Relaxed structures from a DFT study of N at the Σ5 (001) twist grain boundary in bcc Mo

They can include metastable forms and reference structures, such as a clean host or a free molecule. Learned potentials proposed many of the starting structures, and made any amorphous part.

A periodic cell (164 Mo and 1 N atoms), relaxed in r2SCAN with the first 32 atoms held:
165
Lattice="9.9636 0 0 0 9.9636 0 -1.9842 1.9842 26.1971" pbc="T T T"
Mo 8.542 0.077 0
Mo 5.398 1.915 0
Mo 3.56 5.059 0
Mo 0.416 6.897 0
Mo 2.547 2.244 0.391
Mo 6.412 4.729 0.389
Mo 7.529 7.226 0.391
Mo 1.431 9.711 0.389
Mo 3.637 0.346 1.726
Mo 0.344 1.646 1.73
Mo 8.619 5.328 1.726
Mo 5.326 6.629 1.73
Mo 7.367 2.426 1.924
Mo 4.48 3.487 1.946
Mo 1.596 4.55 1.923
Mo 2.384 7.408 1.924
Mo 9.462 8.469 1.946
Mo 6.578 9.532 1.923
Mo 4.986 2.981 24.251
Mo 1.066 5.079 24.274
Mo 3.925 5.868 24.273
Mo 0.004 7.963 24.251
Mo 6.049 10.062 24.274
Mo -1.057 10.85 24.273
Mo 1.845 2.138 24.471
Mo -1.837 3.827 24.467
Mo 6.827 7.12 24.471
Mo 3.145 8.81 24.467
Mo 6.228 4.914 25.808
Mo -1.239 6.03 25.807
Mo 1.246 9.896 25.808
Mo 3.743 11.012 25.807
Mo 8.49 0.497 3.418
Mo 5.459 1.499 3.41
Mo 2.486 2.454 3.397
Mo 9.468 3.488 3.402
Mo 6.483 4.523 3.39
Mo 3.51 5.479 3.413
Mo 0.476 6.482 3.406
Mo 7.467 7.439 3.396
Mo 4.485 8.473 3.404
Mo 1.5 9.506 3.398
Mo 3.49 0.495 4.946
Mo 0.5 1.51 4.945
Mo 8.473 5.475 4.934
Mo 5.479 6.494 4.941
Mo 7.474 2.494 4.984
Mo 4.492 3.492 4.998
Mo 1.507 4.488 4.987
Mo 2.492 7.482 4.98
Mo 9.47 8.477 4.992
Mo 6.481 9.473 4.994
Mo 5.484 1.5 6.545
Mo 2.499 2.497 6.543
Mo -0.493 3.495 6.528
Mo 6.478 4.495 6.529
Mo 0.498 6.486 6.518
Mo 7.475 7.482 6.54
Mo 4.489 8.475 6.537
Mo 8.478 0.502 6.561
Mo 3.496 5.479 6.55
Mo 1.499 9.48 6.551
Mo 0.508 1.516 8.1
Mo 7.488 2.485 8.105
Mo 4.504 3.492 8.147
Mo 1.513 4.505 8.134
Mo 8.452 5.488 8.077
Mo 5.488 6.493 8.088
Mo 2.51 7.488 8.096
Mo -0.505 8.459 8.11
Mo 3.488 10.473 8.1
Mo 6.484 9.477 8.162
Mo -0.474 3.528 9.639
Mo 0.501 6.473 9.579
Mo 5.505 1.499 9.663
Mo 2.543 2.568 9.69
Mo 6.458 4.488 9.652
Mo 3.489 5.449 9.709
Mo 7.485 7.518 9.707
Mo 4.504 8.484 9.663
Mo 1.426 9.466 9.701
Mo 8.483 10.412 9.739
Mo 5.501 6.485 11.132
Mo 0.597 1.758 11.162
Mo 7.606 2.575 11.171
Mo 8.343 5.396 11.188
Mo 2.643 7.546 11.177
N -0.004 9.765 11.248
Mo 3.395 10.408 11.163
Mo 4.705 3.303 11.377
Mo 6.254 9.649 11.408
Mo 1.214 4.808 11.467
Mo -0.049 7.812 11.712
Mo 8.509 10.16 12.646
Mo 2.459 2.816 12.715
Mo 3.581 5.208 12.659
Mo 7.422 7.732 12.678
Mo -0.427 3.014 13.184
Mo 6.317 4.971 13.188
Mo 4.651 7.965 13.173
Mo 1.315 9.988 13.195
Mo 6.729 2.054 13.46
Mo 1.839 6.985 13.53
Mo 4.198 10.892 13.47
Mo -0.828 5.842 13.556
Mo 4.84 3.097 14.839
Mo 6.098 9.832 14.829
Mo 1.123 4.828 14.86
Mo -0.117 8.055 14.866
Mo 1.926 1.879 15.028
Mo 4.035 6.044 15.037
Mo 6.92 6.874 15.03
Mo 2.972 8.956 15.007
Mo -0.968 11.017 14.999
Mo 7.95 3.958 15.056
Mo 6.926 1.972 16.502
Mo -0.016 2.98 16.521
Mo 2.983 3.966 16.515
Mo 5.972 4.95 16.528
Mo -0.97 5.964 16.537
Mo 1.956 6.955 16.527
Mo 4.973 7.977 16.515
Mo 7.965 8.953 16.496
Mo 0.991 9.926 16.516
Mo 4.01 10.941 16.501
Mo 1.987 1.971 18.099
Mo 4.966 2.974 18.053
Mo 7.964 3.97 18.111
Mo 1 4.964 18.062
Mo 3.983 5.965 18.096
Mo 6.969 6.959 18.1
Mo -0.015 7.961 18.057
Mo 2.984 8.951 18.095
Mo 5.982 9.948 18.052
Mo -1 10.945 18.082
Mo 6.967 1.98 19.645
Mo 7.968 8.952 19.646
Mo -0.004 2.975 19.657
Mo 2.986 3.968 19.652
Mo 5.979 4.966 19.664
Mo -0.998 5.965 19.663
Mo 1.988 6.964 19.652
Mo 4.978 7.96 19.657
Mo 0.997 9.948 19.659
Mo 3.983 10.947 19.651
Mo 4.98 2.976 21.199
Mo 0.996 4.974 21.209
Mo 3.984 5.964 21.215
Mo -0.001 7.961 21.201
Mo 5.977 9.957 21.206
Mo -0.998 10.944 21.21
Mo 1.982 1.982 21.254
Mo 7.98 3.971 21.258
Mo 6.965 6.965 21.254
Mo 2.999 8.954 21.254
Mo 6.974 2.004 22.783
Mo 0.002 2.978 22.792
Mo 2.994 3.954 22.788
Mo 6.019 4.978 22.805
Mo -1.032 5.962 22.803
Mo 1.992 6.986 22.783
Mo 4.984 7.962 22.792
Mo 7.975 8.936 22.787
Mo 1.037 9.959 22.803
Mo 3.95 10.945 22.799

A periodic cell (163 Mo and 1 N atoms), relaxed in r2SCAN with the first 32 atoms held:
164
Lattice="9.9636 0 0 0 9.9636 0 -1.9842 1.9842 26.1971" pbc="T T T"
Mo 8.542 0.077 0
Mo 5.398 1.915 0
Mo 3.56 5.059 0
Mo 0.416 6.897 0
Mo 2.547 2.244 0.391
Mo 6.412 4.729 0.389
Mo 7.529 7.226 0.391
Mo 1.431 9.711 0.389
Mo 3.637 0.346 1.726
Mo 0.344 1.646 1.73
Mo 8.619 5.328 1.726
Mo 5.326 6.629 1.73
Mo 7.367 2.426 1.924
Mo 4.48 3.487 1.946
Mo 1.596 4.55 1.923
Mo 2.384 7.408 1.924
Mo 9.462 8.469 1.946
Mo 6.578 9.532 1.923
Mo 4.986 2.981 24.251
Mo 1.066 5.079 24.274
Mo 3.925 5.868 24.273
Mo 0.004 7.963 24.251
Mo 6.049 10.062 24.274
Mo -1.057 10.85 24.273
Mo 1.845 2.138 24.471
Mo -1.837 3.827 24.467
Mo 6.827 7.12 24.471
Mo 3.145 8.81 24.467
Mo 6.228 4.914 25.808
Mo -1.239 6.03 25.807
Mo 1.246 9.896 25.808
Mo 3.743 11.012 25.807
Mo 8.485 0.493 3.425
Mo 5.456 1.496 3.414
Mo 2.482 2.451 3.405
Mo 9.463 3.484 3.409
Mo 6.478 4.521 3.402
Mo 3.505 5.475 3.418
Mo 0.475 6.477 3.419
Mo 7.464 7.435 3.399
Mo 4.481 8.468 3.424
Mo 1.496 9.501 3.396
Mo 3.488 0.483 4.949
Mo 0.496 1.501 4.946
Mo 8.463 5.471 4.945
Mo 5.47 6.486 4.944
Mo 7.463 2.482 4.988
Mo 4.48 3.483 5.005
Mo 1.498 4.485 4.995
Mo 2.485 7.474 4.987
Mo 9.462 8.465 5.008
Mo 6.476 9.458 4.995
Mo 9.463 3.484 6.542
Mo 6.465 4.492 6.542
Mo 0.505 6.479 6.549
Mo 7.465 7.47 6.548
Mo 1.489 9.468 6.54
Mo 5.472 1.49 6.553
Mo 2.49 2.476 6.558
Mo 3.484 5.471 6.556
Mo 4.479 8.466 6.582
Mo 8.455 10.448 6.565
Mo 0.485 1.492 8.092
Mo 7.479 2.495 8.104
Mo 4.485 3.474 8.149
Mo 8.463 5.475 8.095
Mo 5.472 6.477 8.094
Mo 2.497 7.474 8.123
Mo 3.478 10.459 8.112
Mo 1.487 4.481 8.152
Mo -0.498 8.457 8.157
Mo 6.455 9.468 8.168
Mo 5.478 1.493 9.648
Mo 1.474 9.471 9.649
Mo 2.501 2.523 9.703
Mo -0.487 3.485 9.683
Mo 6.455 4.49 9.667
Mo 3.478 5.427 9.681
Mo 0.486 6.471 9.65
Mo 7.484 7.521 9.674
Mo 8.449 10.414 9.703
Mo 0.511 1.496 11.131
Mo 5.451 6.627 11.055
Mo 2.701 7.57 11.071
Mo 3.479 10.297 11.13
Mo 7.568 2.542 11.159
Mo 8.335 5.434 11.168
N 4.474 8.459 11.331
Mo 6.202 9.611 11.342
Mo 4.673 3.332 11.381
Mo 1.296 4.705 11.396
Mo -0.221 8.281 11.418
Mo 2.438 2.773 12.648
Mo 3.568 5.231 12.655
Mo 7.485 7.746 12.671
Mo 8.513 10.197 12.67
Mo -0.369 2.996 13.113
Mo 6.335 5.015 13.086
Mo 1.271 10.034 13.22
Mo 1.825 7.057 13.411
Mo 4.786 7.94 13.358
Mo 6.737 2.052 13.462
Mo -0.751 5.913 13.466
Mo 4.168 10.973 13.467
Mo 4.837 3.137 14.81
Mo 1.142 4.864 14.804
Mo -0.102 8.087 14.811
Mo 6.081 9.855 14.824
Mo 1.923 1.919 15.016
Mo 7.968 3.989 15.002
Mo 4.026 6.041 15.048
Mo 6.945 6.888 15.014
Mo 2.992 8.968 14.978
Mo -0.95 11.048 15.014
Mo 6.939 1.999 16.488
Mo -0.015 3.011 16.493
Mo 2.983 3.988 16.502
Mo 5.988 4.968 16.508
Mo -0.959 5.98 16.489
Mo 1.96 6.983 16.486
Mo 4.978 7.991 16.528
Mo 7.973 8.968 16.481
Mo 1.003 9.949 16.508
Mo 4.018 10.962 16.492
Mo 4.972 2.992 18.038
Mo 1.002 4.983 18.041
Mo -0.011 7.974 18.036
Mo 5.989 9.965 18.042
Mo 1.99 1.988 18.087
Mo 7.971 3.983 18.084
Mo 3.986 5.98 18.087
Mo 6.976 6.971 18.085
Mo 2.988 8.967 18.082
Mo -0.994 10.96 18.075
Mo 6.97 1.993 19.636
Mo -0.002 2.989 19.641
Mo 2.988 3.981 19.642
Mo -0.994 5.979 19.644
Mo 1.99 6.976 19.634
Mo 7.972 8.964 19.634
Mo 3.985 10.959 19.642
Mo 5.982 4.979 19.651
Mo 4.981 7.973 19.654
Mo 1 9.96 19.652
Mo 1.985 1.991 21.247
Mo 4.983 2.986 21.192
Mo 7.983 3.979 21.247
Mo 0.997 4.984 21.199
Mo 3.986 5.971 21.209
Mo 6.968 6.972 21.245
Mo 0 7.969 21.192
Mo 3.001 8.962 21.247
Mo 5.98 9.966 21.2
Mo -0.995 10.953 21.203
Mo 6.974 2.009 22.778
Mo 0.003 2.985 22.785
Mo 2.996 3.959 22.783
Mo 6.019 4.982 22.799
Mo -1.031 5.968 22.796
Mo 1.992 6.99 22.777
Mo 4.985 7.966 22.788
Mo 7.977 8.942 22.781
Mo 1.037 9.964 22.799
Mo 3.951 10.951 22.794

A slab (164 Mo and 1 N atoms), relaxed in r2SCAN with the first 32 atoms held:
165
Lattice="9.9636 0 0 0 9.9636 0 0 0 38.3" pbc="T T F"
Mo 6.091 0.108 15.738
Mo 8.925 0.887 15.743
Mo 5.013 2.987 15.703
Mo 1.109 5.09 15.738
Mo 3.943 5.869 15.743
Mo 0.031 7.969 15.703
Mo 1.841 2.189 15.95
Mo 8.189 3.787 15.952
Mo 6.823 7.171 15.95
Mo 3.207 8.769 15.952
Mo 3.747 1.057 17.239
Mo 6.282 4.921 17.241
Mo 8.729 6.039 17.239
Mo 1.3 9.903 17.241
Mo 6.525 2.136 17.725
Mo 3.495 3.86 17.706
Mo 1.543 7.118 17.725
Mo 8.477 8.842 17.706
Mo 9.441 1.721 18.032
Mo 0.591 4.265 18.031
Mo 4.458 6.703 18.032
Mo 5.572 9.247 18.031
Mo 1.653 2.368 19.405
Mo 8.374 3.621 19.4
Mo 6.635 7.35 19.405
Mo 3.392 8.603 19.4
Mo 7.506 0.505 19.589
Mo 4.61 1.551 19.585
Mo 5.417 4.436 19.588
Mo 2.524 5.487 19.589
Mo 9.592 6.533 19.585
Mo 0.435 9.418 19.588
N 4.016 1.001 5.912
Mo 5.818 0.008 6.489
Mo 8.982 0.976 6.544
Mo 2.207 2.005 6.494
Mo 4.998 2.809 6.492
Mo 7.884 4.053 6.532
Mo 0.936 4.826 6.518
Mo 4.055 5.966 6.544
Mo 7.032 7.145 6.524
Mo 0.23 7.901 6.513
Mo 3.003 9.162 6.489
Mo 1.008 0.009 7.911
Mo 7.026 1.985 7.904
Mo 0.016 2.977 7.905
Mo 3.032 4.007 7.909
Mo 6.009 4.996 7.912
Mo 9.002 5.977 7.892
Mo 2.043 6.961 7.908
Mo 5.011 7.957 7.906
Mo 8.016 8.976 7.908
Mo 4.017 0.998 8.086
Mo 5.037 3.011 9.547
Mo 1.023 4.986 9.534
Mo 7.016 6.977 9.549
Mo 0.035 7.965 9.529
Mo 6.03 9.949 9.549
Mo 9.001 0.994 9.561
Mo 2.006 2.016 9.56
Mo 8.006 3.991 9.55
Mo 4.024 5.976 9.561
Mo 3.003 8.95 9.56
Mo 4.014 0.999 11.13
Mo 7.01 1.996 11.088
Mo 0.026 2.988 11.088
Mo 3.025 3.986 11.088
Mo 6.018 4.99 11.099
Mo 8.998 5.98 11.092
Mo 2.027 6.969 11.087
Mo 5.015 7.969 11.088
Mo 8.015 8.965 11.087
Mo 1.031 9.962 11.098
Mo 6.013 0.011 12.673
Mo 9.002 0.987 12.682
Mo 2.014 1.997 12.722
Mo 5.015 2.993 12.665
Mo 8.016 3.982 12.719
Mo 1.028 4.993 12.668
Mo 4.022 5.969 12.682
Mo 6.998 6.979 12.717
Mo 0.033 7.972 12.66
Mo 3.034 8.961 12.721
Mo 7.005 2.012 14.225
Mo 0.033 2.99 14.22
Mo 3.025 3.965 14.224
Mo 2.024 6.994 14.227
Mo 5.016 7.973 14.217
Mo 8.008 8.946 14.227
Mo 1.072 0.007 14.254
Mo 3.976 0.987 14.265
Mo 6.053 4.993 14.258
Mo 8.961 5.97 14.252
Mo 2.522 0.504 21.051
Mo 9.501 1.536 21.054
Mo 6.526 2.494 21.066
Mo 3.499 3.496 21.064
Mo 0.528 4.455 21.054
Mo 7.504 5.486 21.051
Mo 4.519 6.518 21.054
Mo 1.544 7.476 21.066
Mo 8.481 8.478 21.064
Mo 5.51 9.437 21.054
Mo 1.528 2.488 22.621
Mo 8.499 3.503 22.622
Mo 6.51 7.47 22.621
Mo 3.517 8.485 22.622
Mo 7.503 0.505 22.658
Mo 4.517 1.502 22.659
Mo 5.509 4.49 22.658
Mo 2.521 5.487 22.658
Mo 9.499 6.484 22.659
Mo 0.527 9.472 22.658
Mo 2.521 0.503 24.197
Mo 9.496 1.506 24.197
Mo 6.511 2.498 24.196
Mo 3.518 3.491 24.203
Mo 0.531 4.49 24.196
Mo 7.503 5.485 24.197
Mo 4.514 6.488 24.197
Mo 1.529 7.48 24.196
Mo 8.499 8.473 24.203
Mo 5.513 9.472 24.196
Mo 7.502 0.508 25.804
Mo 4.522 1.503 25.803
Mo 1.528 2.497 25.782
Mo 8.497 3.492 25.796
Mo 5.511 4.489 25.803
Mo 2.52 5.49 25.804
Mo 9.504 6.485 25.803
Mo 6.51 7.479 25.782
Mo 3.515 8.474 25.796
Mo 0.529 9.471 25.803
Mo 2.521 0.495 27.345
Mo 9.487 1.502 27.342
Mo 6.509 2.498 27.317
Mo 3.529 3.493 27.345
Mo 0.53 4.501 27.342
Mo 7.503 5.477 27.345
Mo 4.505 6.484 27.342
Mo 1.527 7.48 27.318
Mo 8.511 8.475 27.345
Mo 5.511 9.483 27.341
Mo 1.526 2.497 28.9
Mo 6.508 7.479 28.9
Mo 7.484 0.514 28.982
Mo 4.525 1.522 28.984
Mo 8.492 3.476 28.983
Mo 5.531 4.482 28.982
Mo 2.502 5.496 28.983
Mo 9.506 6.504 28.984
Mo 3.51 8.457 28.983
Mo 0.549 9.464 28.982
Mo 6.51 2.5 30.324
Mo 1.527 7.482 30.324
Mo 2.535 0.636 30.422
Mo 9.626 1.488 30.422
Mo 3.388 3.509 30.424
Mo 0.514 4.363 30.42
Mo 7.517 5.617 30.422
Mo 4.644 6.47 30.421
Mo 8.37 8.491 30.424
Mo 5.497 9.344 30.42
Mo 1.525 2.501 31.806
Mo 6.507 7.482 31.806

A slab (163 Mo and 1 N atoms), relaxed in r2SCAN with the first 32 atoms held:
164
Lattice="9.9636 0 0 0 9.9636 0 0 0 38.3" pbc="T T F"
Mo 6.091 0.108 15.738
Mo 8.925 0.887 15.743
Mo 5.013 2.987 15.703
Mo 1.109 5.09 15.738
Mo 3.943 5.869 15.743
Mo 0.031 7.969 15.703
Mo 1.841 2.189 15.95
Mo 8.189 3.787 15.952
Mo 6.823 7.171 15.95
Mo 3.207 8.769 15.952
Mo 3.747 1.057 17.239
Mo 6.282 4.921 17.241
Mo 8.729 6.039 17.239
Mo 1.3 9.903 17.241
Mo 6.525 2.136 17.725
Mo 3.495 3.86 17.706
Mo 1.543 7.118 17.725
Mo 8.477 8.842 17.706
Mo 9.441 1.721 18.032
Mo 0.591 4.265 18.031
Mo 4.458 6.703 18.032
Mo 5.572 9.247 18.031
Mo 1.653 2.368 19.405
Mo 8.374 3.621 19.4
Mo 6.635 7.35 19.405
Mo 3.392 8.603 19.4
Mo 7.506 0.505 19.589
Mo 4.61 1.551 19.585
Mo 5.417 4.436 19.588
Mo 2.524 5.487 19.589
Mo 9.592 6.533 19.585
Mo 0.435 9.418 19.588
Mo 5.788 0.109 6.5
Mo 9.225 0.886 6.501
Mo 1.804 2.097 6.504
Mo 5.238 2.877 6.501
Mo 7.785 4.093 6.504
Mo 1.251 4.868 6.5
Mo 3.798 6.091 6.5
Mo 7.228 6.867 6.504
Mo 9.774 8.082 6.501
Mo 3.245 8.862 6.504
Mo 4.006 1.003 7.946
Mo 7.023 1.986 7.943
Mo 0.019 2.997 7.94
Mo 3.038 3.978 7.941
Mo 5.999 4.99 7.944
Mo 9.014 5.969 7.944
Mo 2.011 6.981 7.941
Mo 5.03 7.962 7.94
Mo 7.99 8.973 7.943
Mo 1.043 9.956 7.945
Mo 6.007 0.004 9.538
Mo 9.005 0.992 9.538
Mo 2.024 1.994 9.549
Mo 5.019 2.989 9.534
Mo 8.002 3.986 9.55
Mo 1.032 4.983 9.538
Mo 4.017 5.976 9.538
Mo 7.01 6.974 9.55
Mo 0.03 7.97 9.534
Mo 3.025 8.965 9.549
Mo 4.014 0.997 11.109
Mo 7.007 1.995 11.099
Mo 0.033 2.989 11.098
Mo 3.026 3.983 11.098
Mo 6.016 4.981 11.11
Mo 8.997 5.978 11.11
Mo 2.023 6.976 11.098
Mo 5.016 7.97 11.098
Mo 8.005 8.964 11.099
Mo 1.036 9.962 11.109
Mo 6.008 0.01 12.673
Mo 9.005 0.985 12.673
Mo 2.015 1.996 12.721
Mo 5.016 2.987 12.665
Mo 8.013 3.981 12.721
Mo 1.031 4.989 12.674
Mo 4.018 5.97 12.675
Mo 6.999 6.978 12.721
Mo 0.032 7.972 12.665
Mo 3.034 8.963 12.721
Mo 7.006 2.012 14.23
Mo 0.034 2.99 14.222
Mo 3.025 3.965 14.229
Mo 2.025 6.995 14.229
Mo 5.015 7.969 14.222
Mo 8.007 8.947 14.229
Mo 1.069 0.009 14.26
Mo 3.98 0.986 14.259
Mo 6.054 4.988 14.261
Mo 8.958 5.97 14.26
Mo 2.522 0.503 21.051
Mo 9.5 1.536 21.053
Mo 6.526 2.493 21.066
Mo 3.5 3.496 21.063
Mo 0.528 4.455 21.054
Mo 7.504 5.485 21.052
Mo 4.519 6.517 21.055
Mo 1.544 7.475 21.065
Mo 8.481 8.477 21.064
Mo 5.509 9.436 21.053
Mo 1.527 2.487 22.619
Mo 8.499 3.501 22.622
Mo 6.51 7.469 22.622
Mo 3.517 8.484 22.623
Mo 7.503 0.503 22.659
Mo 4.516 1.501 22.658
Mo 5.508 4.489 22.659
Mo 2.521 5.485 22.658
Mo 9.499 6.482 22.659
Mo 0.527 9.472 22.659
Mo 2.52 0.5 24.195
Mo 9.494 1.505 24.195
Mo 6.511 2.497 24.196
Mo 3.518 3.49 24.201
Mo 0.53 4.489 24.194
Mo 7.503 5.484 24.198
Mo 4.515 6.486 24.198
Mo 1.529 7.478 24.195
Mo 8.498 8.472 24.204
Mo 5.512 9.469 24.197
Mo 7.498 0.504 25.809
Mo 4.524 1.501 25.802
Mo 1.527 2.495 25.78
Mo 8.493 3.491 25.795
Mo 5.514 4.489 25.807
Mo 2.52 5.49 25.804
Mo 9.501 6.486 25.807
Mo 6.509 7.477 25.781
Mo 3.517 8.469 25.8
Mo 0.528 9.466 25.802
Mo 2.528 0.48 27.338
Mo 9.472 1.492 27.337
Mo 6.508 2.496 27.324
Mo 3.542 3.499 27.34
Mo 0.522 4.513 27.336
Mo 7.509 5.48 27.349
Mo 4.509 6.474 27.347
Mo 1.526 7.478 27.323
Mo 8.505 8.48 27.35
Mo 5.503 9.476 27.346
Mo 1.525 2.494 28.833
Mo 6.507 7.476 28.903
Mo 7.484 0.518 28.992
Mo 4.518 1.524 28.988
Mo 8.496 3.47 28.987
Mo 5.529 4.473 28.993
Mo 2.497 5.489 28.988
Mo 9.511 6.501 28.994
Mo 3.505 8.456 28.992
Mo 0.553 9.466 28.988
Mo 6.508 2.496 30.337
Mo 1.527 7.48 30.336
Mo 2.539 0.695 30.404
Mo 9.687 1.482 30.405
Mo 3.324 3.511 30.407
Mo 0.508 4.298 30.402
Mo 7.55 5.617 30.432
Mo 4.646 6.436 30.431
Mo 8.367 8.523 30.434
Mo 5.462 9.341 30.43
N 1.524 2.497 31.001
Mo 6.507 7.481 31.799

A slab (164 Mo and 1 N atoms), relaxed in r2SCAN with the first 32 atoms held:
165
Lattice="9.9636 0 0 0 9.9636 0 0 0 38.3" pbc="T T F"
Mo 6.091 0.108 15.738
Mo 8.925 0.887 15.743
Mo 5.013 2.987 15.703
Mo 1.109 5.09 15.738
Mo 3.943 5.869 15.743
Mo 0.031 7.969 15.703
Mo 1.841 2.189 15.95
Mo 8.189 3.787 15.952
Mo 6.823 7.171 15.95
Mo 3.207 8.769 15.952
Mo 3.747 1.057 17.239
Mo 6.282 4.921 17.241
Mo 8.729 6.039 17.239
Mo 1.3 9.903 17.241
Mo 6.525 2.136 17.725
Mo 3.495 3.86 17.706
Mo 1.543 7.118 17.725
Mo 8.477 8.842 17.706
Mo 9.441 1.721 18.032
Mo 0.591 4.265 18.031
Mo 4.458 6.703 18.032
Mo 5.572 9.247 18.031
Mo 1.653 2.368 19.405
Mo 8.374 3.621 19.4
Mo 6.635 7.35 19.405
Mo 3.392 8.603 19.4
Mo 7.506 0.505 19.589
Mo 4.61 1.551 19.585
Mo 5.417 4.436 19.588
Mo 2.524 5.487 19.589
Mo 9.592 6.533 19.585
Mo 0.435 9.418 19.588
N 1.036 9.958 5.912
Mo 6.027 0.019 6.545
Mo 9.197 0.989 6.489
Mo 2.045 1.799 6.489
Mo 4.824 3.059 6.513
Mo 7.982 3.818 6.527
Mo 0.998 4.991 6.543
Mo 4.113 6.138 6.518
Mo 7.132 6.907 6.531
Mo 0.05 8.151 6.492
Mo 2.844 8.955 6.493
Mo 4.042 0.987 7.91
Mo 6.997 1.984 7.909
Mo 0.04 3.003 7.907
Mo 3.008 3.998 7.907
Mo 6.012 4.984 7.893
Mo 9.005 5.964 7.912
Mo 2.019 6.953 7.909
Mo 5.034 7.984 7.907
Mo 7.988 8.975 7.905
Mo 1.033 9.962 8.086
Mo 8.983 1.011 9.55
Mo 5.015 2.995 9.529
Mo 4.027 5.974 9.534
Mo 0.013 7.949 9.546
Mo 6.013 0.003 9.561
Mo 2.047 2.01 9.56
Mo 7.998 3.983 9.55
Mo 1.026 4.984 9.561
Mo 7.008 6.969 9.55
Mo 3.044 8.943 9.56
Mo 4.019 0.997 11.099
Mo 6.998 1.994 11.088
Mo 0.035 2.991 11.088
Mo 3.023 3.991 11.087
Mo 6.015 4.979 11.092
Mo 8.996 5.97 11.099
Mo 2.024 6.973 11.088
Mo 5.024 7.971 11.088
Mo 8.003 8.963 11.088
Mo 1.036 9.961 11.129
Mo 6.011 0.009 12.681
Mo 9 0.984 12.674
Mo 2.015 1.997 12.721
Mo 5.016 2.987 12.66
Mo 8.015 3.98 12.717
Mo 1.027 4.99 12.681
Mo 4.021 5.967 12.669
Mo 6.997 6.978 12.719
Mo 0.034 7.966 12.665
Mo 3.035 8.962 12.722
Mo 7.005 2.013 14.227
Mo 0.034 2.986 14.217
Mo 3.025 3.966 14.227
Mo 2.025 6.994 14.225
Mo 5.016 7.969 14.221
Mo 8.009 8.947 14.225
Mo 1.073 0.008 14.266
Mo 3.977 0.988 14.254
Mo 6.051 4.989 14.254
Mo 8.96 5.966 14.257
Mo 2.522 0.504 21.051
Mo 9.501 1.536 21.054
Mo 6.526 2.494 21.066
Mo 3.499 3.496 21.064
Mo 0.528 4.455 21.054
Mo 7.504 5.486 21.051
Mo 4.519 6.518 21.054
Mo 1.544 7.475 21.066
Mo 8.481 8.478 21.064
Mo 5.51 9.437 21.054
Mo 1.528 2.488 22.621
Mo 8.499 3.503 22.622
Mo 6.51 7.47 22.621
Mo 3.517 8.484 22.622
Mo 7.503 0.505 22.658
Mo 4.517 1.502 22.658
Mo 5.509 4.49 22.658
Mo 2.521 5.486 22.658
Mo 9.499 6.483 22.658
Mo 0.527 9.472 22.658
Mo 2.521 0.503 24.197
Mo 9.496 1.506 24.196
Mo 6.511 2.498 24.196
Mo 3.517 3.491 24.203
Mo 0.531 4.49 24.196
Mo 7.503 5.484 24.197
Mo 4.514 6.488 24.196
Mo 1.529 7.479 24.196
Mo 8.499 8.473 24.203
Mo 5.513 9.471 24.196
Mo 7.501 0.508 25.804
Mo 4.521 1.503 25.802
Mo 1.528 2.497 25.782
Mo 8.497 3.492 25.795
Mo 5.511 4.489 25.802
Mo 2.519 5.49 25.804
Mo 9.503 6.484 25.802
Mo 6.509 7.479 25.782
Mo 3.515 8.474 25.795
Mo 0.529 9.47 25.802
Mo 2.521 0.495 27.344
Mo 9.486 1.502 27.342
Mo 6.508 2.498 27.317
Mo 3.529 3.493 27.344
Mo 0.529 4.501 27.341
Mo 7.503 5.477 27.344
Mo 4.505 6.484 27.342
Mo 1.526 7.479 27.317
Mo 8.51 8.475 27.344
Mo 5.511 9.483 27.341
Mo 1.525 2.497 28.899
Mo 6.507 7.478 28.899
Mo 7.484 0.514 28.982
Mo 4.524 1.522 28.984
Mo 8.492 3.476 28.982
Mo 5.531 4.482 28.982
Mo 2.502 5.496 28.982
Mo 9.506 6.504 28.984
Mo 3.51 8.457 28.982
Mo 0.549 9.463 28.982
Mo 6.509 2.5 30.324
Mo 1.527 7.481 30.324
Mo 2.535 0.636 30.422
Mo 9.626 1.488 30.421
Mo 3.388 3.509 30.423
Mo 0.514 4.362 30.42
Mo 7.516 5.618 30.422
Mo 4.644 6.47 30.421
Mo 8.369 8.491 30.423
Mo 5.496 9.344 30.42
Mo 1.525 2.5 31.806
Mo 6.507 7.482 31.806
